Relaxed structures: SrY4Se5

The amount of Lu in SrY4Se5 was varied, by putting it in place of one Y atom (site 2 of 2) in cells of 40 and 10 atoms. In each cell the atoms and the lattice relaxed.

SrY4Se5 (R-3m), relaxed in r2SCAN+rVV10:
{"group": "R-3m", "cell": {"a": 4.124, "c": 50.372}, "sites": [["Se", "3b", 0, 0, 0.5], ["Se", "6c", 0, 0, 0.1023], ["Se", "6c", 0, 0, 0.2957], ["Sr", "3a", 0, 0, 0], ["Y", "6c", 0, 0, 0.1998], ["Y", "6c", 0, 0, 0.4045]]}

SrY4Se5 (R-3m), relaxed in HSE12:
{"group": "R-3m", "cell": {"a": 4.126, "c": 50.381}, "sites": [["Se", "3b", 0, 0, 0.5], ["Se", "6c", 0, 0, 0.1024], ["Se", "6c", 0, 0, 0.2955], ["Sr", "3a", 0, 0, 0], ["Y", "6c", 0, 0, 0.2001], ["Y", "6c", 0, 0, 0.4051]]}

SrY4Se5 (R-3m), relaxed in HSE06:
{"group": "R-3m", "cell": {"a": 4.128, "c": 50.417}, "sites": [["Se", "3b", 0, 0, 0.5], ["Se", "6c", 0, 0, 0.1024], ["Se", "6c", 0, 0, 0.2955], ["Sr", "3a", 0, 0, 0], ["Y", "6c", 0, 0, 0.2], ["Y", "6c", 0, 0, 0.405]]}

Lu substituting for Y (site 2 of 2) in SrY4Se5 (R-3m), 6.25% Lu, relaxed in r2SCAN:
{"group": "R3m", "cell": {"a": 8.27, "c": 50.51}, "sites": [["Lu", "3a", 0, 0, 0.9043], ["Se", "3a", 0, 0, 0.2042], ["Se", "3a", 0, 0, 0.3977], ["Se", "3a", 0, 0, 0.602], ["Se", "3a", 0, 0, 0.7957], ["Se", "3a", 0, 0, 0.9998], ["Se", "9b", 0.0001, 0.5001, 0.3977], ["Se", "9b", 0.0021, 0.501, 0.9998], ["Se", "9b", 0.0073, 0.5036, 0.6019], ["Se", "9b", 0.1672, 0.3344, 0.1291], ["Se", "9b", 0.169, 0.3381, 0.5383], ["Sr", "3a", 0, 0, 0.5007], ["Sr", "9b", 0.0002, 0.5001, 0.5], ["Y", "3a", 0, 0, 0.0955], ["Y", "3a", 0, 0, 0.299], ["Y", "3a", 0, 0, 0.6997], ["Y", "9b", 0.0006, 0.5003, 0.6999], ["Y", "9b", 0.0023, 0.5011, 0.3001], ["Y", "9b", 0.0025, 0.5012, 0.9048], ["Y", "9b", 0.1667, 0.3334, 0.4287]]}

Lu substituting for Y (site 2 of 2) in SrY4Se5 (R-3m), 6.25% Lu, relaxed in PBEsol:
{"group": "R3m", "cell": {"a": 8.164, "c": 49.936}, "sites": [["Lu", "3a", 0, 0, 0.9042], ["Se", "3a", 0, 0, 0.2044], ["Se", "3a", 0, 0, 0.3976], ["Se", "3a", 0, 0, 0.6022], ["Se", "3a", 0, 0, 0.7956], ["Se", "3a", 0, 0, 0.9998], ["Se", "9b", 0.0002, 0.5001, 0.3976], ["Se", "9b", 0.0019, 0.501, 0.9998], ["Se", "9b", 0.0061, 0.503, 0.6019], ["Se", "9b", 0.1672, 0.3343, 0.1291], ["Se", "9b", 0.169, 0.338, 0.5383], ["Sr", "3a", 0, 0, 0.5007], ["Sr", "9b", 0.0001, 0.5, 0.5], ["Y", "3a", 0, 0, 0.0957], ["Y", "3a", 0, 0, 0.2995], ["Y", "3a", 0, 0, 0.6993], ["Y", "9b", 0, 0.5, 0.0956], ["Y", "9b", 0.0004, 0.5002, 0.6995], ["Y", "9b", 0.0013, 0.5007, 0.9046], ["Y", "9b", 0.0017, 0.5008, 0.3005]]}

Lu substituting for Y (site 2 of 2) in SrY4Se5 (R-3m), 6.25% Lu, relaxed in r2SCAN+rVV10:
{"group": "R3m", "cell": {"a": 8.236, "c": 50.318}, "sites": [["Lu", "3a", 0, 0, 0.9042], ["Se", "3a", 0, 0, 0.2042], ["Se", "3a", 0, 0, 0.3977], ["Se", "3a", 0, 0, 0.602], ["Se", "3a", 0, 0, 0.7957], ["Se", "3a", 0, 0, 0.9998], ["Se", "9b", 0.0001, 0.5, 0.3977], ["Se", "9b", 0.002, 0.501, 0.9998], ["Se", "9b", 0.007, 0.5035, 0.6018], ["Se", "9b", 0.1672, 0.3344, 0.1292], ["Se", "9b", 0.1691, 0.3382, 0.5383], ["Sr", "3a", 0, 0, 0.5008], ["Sr", "9b", 0.0002, 0.5001, 0.5], ["Y", "3a", 0, 0, 0.0956], ["Y", "3a", 0, 0, 0.2991], ["Y", "3a", 0, 0, 0.6996], ["Y", "9b", 0.0003, 0.5002, 0.6997], ["Y", "9b", 0.0019, 0.501, 0.3003], ["Y", "9b", 0.0021, 0.5011, 0.9047], ["Y", "9b", 0.1667, 0.3335, 0.4289]]}

Lu substituting for Y (site 2 of 2) in SrY4Se5 (R-3m), 6.25% Lu, relaxed in HSE12:
{"group": "R3m", "cell": {"a": 8.249, "c": 50.26}, "sites": [["Lu", "3a", 0, 0, 0.0952], ["Se", "3a", 0, 0, 0.0002], ["Se", "3a", 0, 0, 0.2044], ["Se", "3a", 0, 0, 0.3978], ["Se", "3a", 0, 0, 0.6024], ["Se", "3a", 0, 0, 0.7955], ["Se", "9b", 0.0003, 0.5002, 0.6025], ["Se", "9b", 0.001, 0.5005, 0.2044], ["Se", "9b", 0.0038, 0.5019, 0.795], ["Se", "9b", 0.1676, 0.3352, 0.3334], ["Se", "9b", 0.1697, 0.3394, 0.7312], ["Sr", "3a", 0, 0, 0.4995], ["Sr", "9b", 0.0002, 0.5001, 0.5], ["Y", "3a", 0, 0, 0.3], ["Y", "3a", 0, 0, 0.701], ["Y", "3a", 0, 0, 0.9051], ["Y", "9b", 0.0014, 0.5007, 0.9051], ["Y", "9b", 0.167, 0.334, 0.6333], ["Y", "9b", 0.1674, 0.3348, 0.428], ["Y", "9b", 0.1679, 0.3359, 0.0333]]}

Lu substituting for Y (site 2 of 2) in SrY4Se5 (R-3m), 6.25% Lu, relaxed in HSE06:
{"group": "R3m", "cell": {"a": 8.252, "c": 50.328}, "sites": [["Lu", "3a", 0, 0, 0.0953], ["Se", "3a", 0, 0, 0.0002], ["Se", "3a", 0, 0, 0.2044], ["Se", "3a", 0, 0, 0.3978], ["Se", "3a", 0, 0, 0.6024], ["Se", "3a", 0, 0, 0.7955], ["Se", "9b", 0.0001, 0.5001, 0.6025], ["Se", "9b", 0.001, 0.5005, 0.2044], ["Se", "9b", 0.0039, 0.5019, 0.795], ["Se", "9b", 0.1676, 0.3352, 0.3334], ["Se", "9b", 0.1697, 0.3393, 0.7312], ["Sr", "3a", 0, 0, 0.4995], ["Sr", "9b", 0.0001, 0.5001, 0.5], ["Y", "3a", 0, 0, 0.3002], ["Y", "3a", 0, 0, 0.7008], ["Y", "3a", 0, 0, 0.9049], ["Y", "9b", 0.0009, 0.5005, 0.905], ["Y", "9b", 0.1669, 0.3339, 0.6334], ["Y", "9b", 0.1674, 0.3347, 0.4282], ["Y", "9b", 0.1679, 0.3357, 0.0332]]}

Lu substituting for Y (site 2 of 2) in SrY4Se5 (R-3m), 25% Lu, relaxed in r2SCAN:
10
Lattice="-4.1168 0 0 2.0584 -3.5652 0 -2.0584 1.1884 16.7834" pbc="T T T"
Sr -4.117 0 0.038
Se 0 -2.377 1.98
Lu -2.058 -1.188 3.595
Se -4.117 0 5.067
Y 0 -2.377 6.679
Se -2.058 -1.188 8.359
Y -4.117 0 10.044
Se 0 -2.377 11.632
Y -2.058 -1.188 13.214
Se -4.117 0 14.918

Lu substituting for Y (site 2 of 2) in SrY4Se5 (R-3m), 25% Lu, relaxed in PBEsol:
10
Lattice="-4.0664 0 0 2.0332 -3.5216 0 -2.0332 1.1739 16.5892" pbc="T T T"
Sr -4.066 0 0.037
Se 0 -2.348 1.955
Lu -2.033 -1.174 3.544
Se -4.066 0 5.018
Y 0 -2.348 6.617
Se -2.033 -1.174 8.263
Y -4.066 0 9.915
Se 0 -2.348 11.494
Y -2.033 -1.174 13.068
Se -4.066 0 14.742

Lu substituting for Y (site 2 of 2) in SrY4Se5 (R-3m), 25% Lu, relaxed in r2SCAN+rVV10:
10
Lattice="-4.0987 0 0 2.0494 -3.5496 0 -2.0494 1.1832 16.7214" pbc="T T T"
Sr -4.099 0 0.041
Se 0 -2.366 1.97
Lu -2.049 -1.183 3.575
Se -4.099 0 5.047
Y 0 -2.366 6.656
Se -2.049 -1.183 8.327
Y -4.099 0 10.001
Se 0 -2.366 11.59
Y -2.049 -1.183 13.173
Se -4.099 0 14.867

Lu substituting for Y (site 2 of 2) in SrY4Se5 (R-3m), 25% Lu, relaxed in HSE12:
10
Lattice="-4.1072 0 0 2.0536 -3.557 0 -2.0536 1.1857 16.7333" pbc="T T T"
Sr -4.107 0 0.024
Se 0 -2.371 1.963
Lu -2.054 -1.186 3.603
Se -4.107 0 5.076
Y 0 -2.371 6.667
Se -2.054 -1.186 8.343
Y -4.107 0 10.024
Se 0 -2.371 11.591
Y -2.054 -1.186 13.149
Se -4.107 0 14.859

Lu substituting for Y (site 2 of 2) in SrY4Se5 (R-3m), 25% Lu, relaxed in HSE06:
10
Lattice="-4.1096 0 0 2.0548 -3.559 0 -2.0548 1.1863 16.7455" pbc="T T T"
Sr -4.11 0 0.025
Se 0 -2.373 1.967
Lu -2.055 -1.186 3.6
Se -4.11 0 5.078
Y 0 -2.373 6.677
Se -2.055 -1.186 8.348
Y -4.11 0 10.025
Se 0 -2.373 11.6
Y -2.055 -1.186 13.164
Se -4.11 0 14.87
